Ba6CdBiSb (P-6)

This crystal was derived from Ba6GaSb2 (P-62m; itself a constructed crystal) by replacing 50% of the Sb by Bi in an ordered pattern, then replacing Ga by Cd.

Structure relaxed by r2SCAN in the program VASP. Also run on that structure: the hybrid HSE06 (VASP). Relaxed separately: PBEsol (VASP) and the machine-learned potential SevenNet-0.

Computing times, on virtual CPUs of a shared Intel Xeon server
Method | k-points | One run
r2SCAN (VASP) | 4×4×6 | not given
r2SCAN (GPAW) | 4×4×6 | 4.8 min on 8 CPUs
PBEsol (VASP) | 4×4×6 | not given
r2SCAN+D3(BJ) (VASP) | 4×4×6 | not given
TASK (VASP) | 4×4×6 | not given
HSE06 (VASP) | 4×4×6 | not given
SevenNet-0 | n/a | under 1 s on 1 CPU
One run is the wall time to compute the 9-atom cell from scratch, at fixed geometry with those k-points, plus any analysis of its bands, orbitals and charges, which differs between methods. HSE06 (VASP) takes its exact exchange from every second k-point along each axis.

HSE06 tends to make a metal's bands too wide and its moments too large, so a GGA is often nearer to measurement. The density of states is a broadened average over interpolated bands, and can be 20% or more from the value at the Fermi level itself.

Formation energy (eV/atom): r2SCAN gives −0.754, PBEsol gives −0.633, SevenNet-0 gives −0.758
Volume per atom (Å³): r2SCAN gives 44.64, PBEsol gives 41.92, SevenNet-0 gives 44.80
Bulk modulus (GPa): SevenNet-0 gives 20
Density of states at E_F (states/eV per atom): r2SCAN gives 0.52, HSE06 gives 0.40, PBEsol gives 0.72

It has no band gap in r2SCAN, and the states at the Fermi level are mainly Ba d. It has none in HSE06 either.

At 0 K, SevenNet-0 finds no imaginary vibration in a supercell of 18 atoms.

The crystal is hexagonal (P-6). Its primitive cell in extended XYZ format, in Å:
9
Lattice="9.2757 0 0 -4.6378 8.033 0 0 0 5.3917" pbc="T T T"
Cd 0 0 0
Bi 0 5.355 2.696
Sb 4.638 2.678 2.696
Ba 3.925 0.026 0
Ba 2.698 4.621 0
Ba 7.291 3.386 0
Ba 6.899 0.025 2.696
Ba 1.21 2.045 2.696
Ba 5.804 5.963 2.696